Relaxed structures from a DFT study of SiOC(CH3)(CHC(CH3)(O)) adsorbed on Ru(10-15)

They can include metastable forms and reference structures, such as a clean host or a free molecule. Learned potentials proposed many of the starting structures, and made any amorphous part.

A slab (C5H7O2Ru80Si), relaxed in rev-vdW-DF2 with the first 40 atoms held:
95
Lattice="12.5651 0 0 -1.1695 10.7792 0 0 0 25" pbc="T T F"
Ru 6.883 0.747 6
Ru 6.591 3.442 6
Ru 6.299 6.136 6
Ru 6.006 8.831 6
Ru 0.308 0.034 6.134
Ru 0.016 2.728 6.134
Ru -0.276 5.423 6.134
Ru -0.569 8.118 6.134
Ru 4.544 1.856 6.803
Ru 4.252 4.551 6.803
Ru 3.96 7.246 6.803
Ru 3.667 9.941 6.803
Ru 10.535 1.143 6.937
Ru 10.242 3.838 6.937
Ru 9.95 6.533 6.937
Ru 9.657 9.227 6.937
Ru 2.498 0.271 7.607
Ru 2.205 2.966 7.607
Ru 1.913 5.661 7.607
Ru 1.621 8.355 7.607
Ru 8.196 2.252 7.741
Ru 7.903 4.947 7.741
Ru 7.611 7.642 7.741
Ru 7.318 10.337 7.741
Ru 0.159 1.381 8.411
Ru -0.134 4.075 8.411
Ru -0.426 6.77 8.411
Ru -0.718 9.465 8.411
Ru 6.149 0.667 8.544
Ru 5.857 3.362 8.544
Ru 5.564 6.057 8.544
Ru 5.272 8.752 8.544
Ru 10.385 2.49 9.214
Ru 10.092 5.185 9.214
Ru 9.8 7.88 9.214
Ru 9.508 10.574 9.214
Ru 3.81 1.777 9.348
Ru 3.518 4.471 9.348
Ru 3.225 7.166 9.348
Ru 2.933 9.861 9.348
Ru 8.352 0.905 10.006
Ru 8.039 3.588 10.002
Ru 7.75 6.296 10.032
Ru 7.451 8.995 10.013
Ru 1.766 0.194 10.111
Ru 1.476 2.881 10.108
Ru 1.185 5.58 10.123
Ru 0.89 8.28 10.12
Ru 5.997 2.017 10.795
Ru 5.71 4.72 10.793
Ru 5.423 7.399 10.781
Ru 5.123 10.106 10.798
Ru 11.966 1.296 10.935
Ru 11.681 4.001 10.94
Ru 11.091 9.376 10.943
Ru 11.389 6.688 10.952
Ru 3.925 0.431 11.646
Ru 3.635 3.126 11.644
Ru 3.352 5.814 11.616
Ru 3.042 8.521 11.64
Ru 9.621 2.406 11.741
Ru 9.345 5.047 11.712
Ru 9.034 7.837 11.748
Ru 8.748 10.493 11.736
Ru 1.564 1.538 12.325
Ru 1.319 4.212 12.321
Ru 0.993 6.928 12.335
Ru 0.707 9.634 12.328
Ru 7.56 0.836 12.465
Ru 7.25 3.493 12.468
Ru 6.624 8.914 12.486
Ru 6.964 6.262 12.628
Ru 11.897 2.65 13.084
Ru 11.644 5.335 13.108
Ru 11.317 8.043 13.116
Ru 11.017 10.742 13.088
Ru 5.319 1.92 13.222
Ru 4.421 10.076 13.224
Ru 5.008 4.61 13.316
Ru 4.593 7.371 13.26
Si 9.534 6.394 13.7
C 7.286 6.48 14.831
H 7.802 8.574 15.021
C 6.345 5.396 15.148
O 8.641 6.073 15.078
O 4.397 6.804 15.141
C 4.94 5.58 15.321
H 6.795 4.471 15.517
C 7.129 7.84 15.499
H 6.107 8.225 15.492
H 3.107 4.495 15.668
C 4.097 4.628 16.131
H 4.582 3.649 16.246
H 7.459 7.734 16.549
H 3.937 5.063 17.133

A slab (C5H7O2Ru80Si), relaxed in rev-vdW-DF2 with the first 40 atoms held:
95
Lattice="12.5651 0 0 -1.1695 10.7792 0 0 0 25" pbc="T T F"
Ru 6.883 0.747 6
Ru 6.591 3.442 6
Ru 6.299 6.136 6
Ru 6.006 8.831 6
Ru 0.308 0.034 6.134
Ru 0.016 2.728 6.134
Ru -0.276 5.423 6.134
Ru -0.569 8.118 6.134
Ru 4.544 1.856 6.803
Ru 4.252 4.551 6.803
Ru 3.96 7.246 6.803
Ru 3.667 9.941 6.803
Ru 10.535 1.143 6.937
Ru 10.242 3.838 6.937
Ru 9.95 6.533 6.937
Ru 9.657 9.227 6.937
Ru 2.498 0.271 7.607
Ru 2.205 2.966 7.607
Ru 1.913 5.661 7.607
Ru 1.621 8.355 7.607
Ru 8.196 2.252 7.741
Ru 7.903 4.947 7.741
Ru 7.611 7.642 7.741
Ru 7.318 10.337 7.741
Ru 0.159 1.381 8.411
Ru -0.134 4.075 8.411
Ru -0.426 6.77 8.411
Ru -0.718 9.465 8.411
Ru 6.149 0.667 8.544
Ru 5.857 3.362 8.544
Ru 5.564 6.057 8.544
Ru 5.272 8.752 8.544
Ru 10.385 2.49 9.214
Ru 10.092 5.185 9.214
Ru 9.8 7.88 9.214
Ru 9.508 10.574 9.214
Ru 3.81 1.777 9.348
Ru 3.518 4.471 9.348
Ru 3.225 7.166 9.348
Ru 2.933 9.861 9.348
Ru 8.329 0.912 10.001
Ru 8.053 3.603 10.01
Ru 7.748 6.287 10.013
Ru 7.455 8.992 10.014
Ru 1.772 0.194 10.119
Ru 1.474 2.891 10.105
Ru 1.178 5.577 10.11
Ru 0.888 8.275 10.119
Ru 6.001 2.015 10.798
Ru 5.713 4.69 10.795
Ru 5.428 7.418 10.793
Ru 5.137 10.093 10.805
Ru 11.973 1.291 10.94
Ru 11.674 3.994 10.933
Ru 11.381 6.698 10.941
Ru 11.1 9.389 10.95
Ru 3.33 5.807 11.597
Ru 3.044 8.521 11.639
Ru 3.934 0.423 11.657
Ru 9.618 2.412 11.743
Ru 3.634 3.124 11.65
Ru 9.334 5.099 11.74
Ru 9.053 7.764 11.726
Ru 8.746 10.546 11.722
Ru 1.608 1.555 12.321
Ru 1.271 4.227 12.322
Ru 1.011 6.911 12.324
Ru 0.707 9.617 12.339
Ru 7.542 0.836 12.476
Ru 7.271 3.486 12.463
Ru 6.991 6.202 12.545
Ru 6.648 8.869 12.604
Ru 11.893 2.663 13.085
Ru 11.6 5.345 13.085
Ru 11.334 8.044 13.109
Ru 11.062 10.762 13.114
Ru 5.311 1.931 13.223
Ru 4.933 4.626 13.246
Ru 4.6 7.275 13.225
Ru 4.4 10.056 13.245
Si 9.261 9.258 13.691
C 7.376 6.939 14.66
C 7.073 8.411 14.711
O 5.158 5.993 14.908
H 8.425 6.715 14.879
C 6.502 5.871 14.975
O 8.303 9.088 15.047
H 8.042 4.438 15.478
H 5.085 8.349 15.644
H 5.876 9.963 15.62
H 6.374 3.819 15.669
C 6.046 8.878 15.728
C 7.018 4.702 15.777
H 6.44 8.707 16.748
H 7.033 4.996 16.842

A slab (C5H7O2Ru80Si), relaxed in rev-vdW-DF2 with the first 40 atoms held:
95
Lattice="12.5651 0 0 -1.1695 10.7792 0 0 0 25" pbc="T T F"
Ru 6.883 0.747 6
Ru 6.591 3.442 6
Ru 6.299 6.136 6
Ru 6.006 8.831 6
Ru 0.308 0.034 6.134
Ru 0.016 2.728 6.134
Ru -0.276 5.423 6.134
Ru -0.569 8.118 6.134
Ru 4.544 1.856 6.803
Ru 4.252 4.551 6.803
Ru 3.96 7.246 6.803
Ru 3.667 9.941 6.803
Ru 10.535 1.143 6.937
Ru 10.242 3.838 6.937
Ru 9.95 6.533 6.937
Ru 9.657 9.227 6.937
Ru 2.498 0.271 7.607
Ru 2.205 2.966 7.607
Ru 1.913 5.661 7.607
Ru 1.621 8.355 7.607
Ru 8.196 2.252 7.741
Ru 7.903 4.947 7.741
Ru 7.611 7.642 7.741
Ru 7.318 10.337 7.741
Ru 0.159 1.381 8.411
Ru -0.134 4.075 8.411
Ru -0.426 6.77 8.411
Ru -0.718 9.465 8.411
Ru 6.149 0.667 8.544
Ru 5.857 3.362 8.544
Ru 5.564 6.057 8.544
Ru 5.272 8.752 8.544
Ru 10.385 2.49 9.214
Ru 10.092 5.185 9.214
Ru 9.8 7.88 9.214
Ru 9.508 10.574 9.214
Ru 3.81 1.777 9.348
Ru 3.518 4.471 9.348
Ru 3.225 7.166 9.348
Ru 2.933 9.861 9.348
Ru 8.332 0.909 10.012
Ru 8.058 3.603 10.007
Ru 7.742 6.289 10.005
Ru 7.45 8.991 10.046
Ru 1.765 0.197 10.115
Ru 1.477 2.891 10.108
Ru 1.183 5.575 10.104
Ru 0.885 8.274 10.116
Ru 6.004 2.02 10.793
Ru 5.712 4.709 10.801
Ru 5.426 7.415 10.82
Ru 5.121 10.108 10.791
Ru 11.971 1.29 10.939
Ru 11.675 3.993 10.933
Ru 11.387 6.693 10.938
Ru 11.102 9.381 10.948
Ru 3.918 0.421 11.634
Ru 3.351 5.809 11.641
Ru 3.038 8.489 11.573
Ru 9.625 2.409 11.737
Ru 3.64 3.122 11.652
Ru 9.334 5.101 11.735
Ru 9.053 7.745 11.728
Ru 8.751 10.543 11.738
Ru 1.597 1.557 12.323
Ru 1.275 4.226 12.322
Ru 1.022 6.901 12.318
Ru 0.711 9.621 12.326
Ru 7.549 0.851 12.473
Ru 7.267 3.518 12.471
Ru 6.941 6.2 12.483
Ru 6.745 8.904 12.774
Ru 11.896 2.658 13.084
Ru 11.61 5.344 13.083
Ru 11.364 8.031 13.102
Ru 11.06 10.748 13.108
Ru 5.311 1.959 13.215
Ru 5.019 4.62 13.224
Ru 4.308 10.047 13.245
Ru 4.667 7.265 13.276
Si 9.281 9.167 13.687
O 4.204 8.596 14.845
C 6.365 9.707 14.938
C 7.246 8.582 14.966
H 6.847 10.674 15.131
O 8.593 8.942 15.196
C 4.936 9.697 15.208
H 7.57 6.471 15.268
H 5.897 6.99 15.629
C 6.953 7.287 15.677
H 3.263 10.635 16.183
H 5.979 0.755 16.314
C 4.35 10.534 16.31
H 7.237 7.42 16.738
H 4.543 10.065 17.291

A slab (C5H7O2Ru80Si), relaxed in rev-vdW-DF2 with the first 40 atoms held:
95
Lattice="12.5651 0 0 -1.1695 10.7792 0 0 0 25" pbc="T T F"
Ru 6.883 0.747 6
Ru 6.591 3.442 6
Ru 6.299 6.136 6
Ru 6.006 8.831 6
Ru 0.308 0.034 6.134
Ru 0.016 2.728 6.134
Ru -0.276 5.423 6.134
Ru -0.569 8.118 6.134
Ru 4.544 1.856 6.803
Ru 4.252 4.551 6.803
Ru 3.96 7.246 6.803
Ru 3.667 9.941 6.803
Ru 10.535 1.143 6.937
Ru 10.242 3.838 6.937
Ru 9.95 6.533 6.937
Ru 9.657 9.227 6.937
Ru 2.498 0.271 7.607
Ru 2.205 2.966 7.607
Ru 1.913 5.661 7.607
Ru 1.621 8.355 7.607
Ru 8.196 2.252 7.741
Ru 7.903 4.947 7.741
Ru 7.611 7.642 7.741
Ru 7.318 10.337 7.741
Ru 0.159 1.381 8.411
Ru -0.134 4.075 8.411
Ru -0.426 6.77 8.411
Ru -0.718 9.465 8.411
Ru 6.149 0.667 8.544
Ru 5.857 3.362 8.544
Ru 5.564 6.057 8.544
Ru 5.272 8.752 8.544
Ru 10.385 2.49 9.214
Ru 10.092 5.185 9.214
Ru 9.8 7.88 9.214
Ru 9.508 10.574 9.214
Ru 3.81 1.777 9.348
Ru 3.518 4.471 9.348
Ru 3.225 7.166 9.348
Ru 2.933 9.861 9.348
Ru 8.352 0.905 10.006
Ru 8.039 3.588 10.002
Ru 7.75 6.296 10.033
Ru 7.451 8.995 10.013
Ru 1.766 0.194 10.111
Ru 1.476 2.881 10.108
Ru 1.186 5.58 10.123
Ru 0.89 8.28 10.12
Ru 5.997 2.017 10.795
Ru 5.71 4.72 10.793
Ru 5.424 7.399 10.782
Ru 5.123 10.106 10.798
Ru 11.966 1.296 10.935
Ru 11.681 4.001 10.94
Ru 11.091 9.376 10.943
Ru 11.389 6.688 10.952
Ru 3.925 0.431 11.646
Ru 3.635 3.126 11.644
Ru 3.353 5.814 11.616
Ru 3.042 8.521 11.641
Ru 9.622 2.406 11.741
Ru 9.345 5.047 11.712
Ru 9.034 7.837 11.748
Ru 8.748 10.493 11.736
Ru 1.564 1.538 12.325
Ru 1.319 4.212 12.32
Ru 0.993 6.928 12.335
Ru 0.708 9.634 12.328
Ru 7.56 0.836 12.465
Ru 7.25 3.493 12.468
Ru 6.624 8.914 12.485
Ru 6.966 6.262 12.631
Ru 11.897 2.65 13.084
Ru 11.645 5.335 13.108
Ru 11.319 8.043 13.116
Ru 11.018 10.742 13.088
Ru 5.319 1.92 13.222
Ru 4.421 10.076 13.224
Ru 5.009 4.61 13.316
Ru 4.593 7.37 13.261
Si 9.537 6.396 13.698
C 7.292 6.487 14.831
H 7.806 8.58 15.023
C 6.355 5.4 15.143
O 8.648 6.083 15.08
O 4.402 6.8 15.142
C 4.95 5.578 15.323
H 6.808 4.473 15.505
C 7.132 7.847 15.498
H 6.109 8.232 15.487
H 3.126 4.481 15.68
C 4.116 4.625 16.14
H 4.608 3.651 16.262
H 7.457 7.742 16.55
H 3.953 5.066 17.14

A slab (C5H7O2Ru80Si), relaxed in rev-vdW-DF2 with the first 40 atoms held:
95
Lattice="12.5651 0 0 -1.1695 10.7792 0 0 0 25" pbc="T T F"
Ru 6.883 0.747 6
Ru 6.591 3.442 6
Ru 6.299 6.136 6
Ru 6.006 8.831 6
Ru 0.308 0.034 6.134
Ru 0.016 2.728 6.134
Ru -0.276 5.423 6.134
Ru -0.569 8.118 6.134
Ru 4.544 1.856 6.803
Ru 4.252 4.551 6.803
Ru 3.96 7.246 6.803
Ru 3.667 9.941 6.803
Ru 10.535 1.143 6.937
Ru 10.242 3.838 6.937
Ru 9.95 6.533 6.937
Ru 9.657 9.227 6.937
Ru 2.498 0.271 7.607
Ru 2.205 2.966 7.607
Ru 1.913 5.661 7.607
Ru 1.621 8.355 7.607
Ru 8.196 2.252 7.741
Ru 7.903 4.947 7.741
Ru 7.611 7.642 7.741
Ru 7.318 10.337 7.741
Ru 0.159 1.381 8.411
Ru -0.134 4.075 8.411
Ru -0.426 6.77 8.411
Ru -0.718 9.465 8.411
Ru 6.149 0.667 8.544
Ru 5.857 3.362 8.544
Ru 5.564 6.057 8.544
Ru 5.272 8.752 8.544
Ru 10.385 2.49 9.214
Ru 10.092 5.185 9.214
Ru 9.8 7.88 9.214
Ru 9.508 10.574 9.214
Ru 3.81 1.777 9.348
Ru 3.518 4.471 9.348
Ru 3.225 7.166 9.348
Ru 2.933 9.861 9.348
Ru 8.334 0.91 9.999
Ru 8.051 3.598 10.014
Ru 7.738 6.271 10.003
Ru 7.464 8.995 10.009
Ru 1.768 0.192 10.123
Ru 1.476 2.885 10.116
Ru 1.186 5.576 10.114
Ru 0.886 8.277 10.122
Ru 6.003 2.022 10.798
Ru 5.705 4.713 10.776
Ru 5.415 7.402 10.796
Ru 5.12 10.113 10.804
Ru 11.972 1.286 10.947
Ru 11.672 3.991 10.935
Ru 11.391 6.694 10.94
Ru 11.102 9.384 10.957
Ru 3.341 5.799 11.617
Ru 3.041 8.511 11.644
Ru 3.926 0.424 11.664
Ru 9.623 2.407 11.738
Ru 3.639 3.13 11.655
Ru 9.333 5.092 11.733
Ru 9.063 7.733 11.67
Ru 8.745 10.528 11.736
Ru 1.58 1.534 12.336
Ru 1.264 4.223 12.327
Ru 1.016 6.908 12.326
Ru 0.698 9.621 12.35
Ru 7.541 0.861 12.474
Ru 7.258 3.528 12.471
Ru 6.674 8.93 12.493
Ru 6.98 6.281 12.551
Ru 11.889 2.664 13.091
Ru 11.601 5.337 13.09
Ru 11.321 8.021 13.118
Ru 11.01 10.73 13.137
Ru 5.32 1.927 13.225
Ru 4.415 10.069 13.228
Ru 4.978 4.629 13.271
Ru 4.666 7.358 13.276
Si 9.192 9.071 13.67
O 7.744 8.558 14.49
C 7.263 7.147 14.594
H 9.198 6.26 15.016
C 5.868 7.329 15.107
O 5.257 4.98 15.193
C 4.932 6.279 15.333
C 8.197 6.337 15.467
H 7.79 5.323 15.596
H 2.837 5.94 15.693
H 5.694 8.263 15.655
C 3.664 6.537 16.106
H 3.383 7.599 16.098
H 8.286 6.812 16.463
H 3.815 6.221 17.153
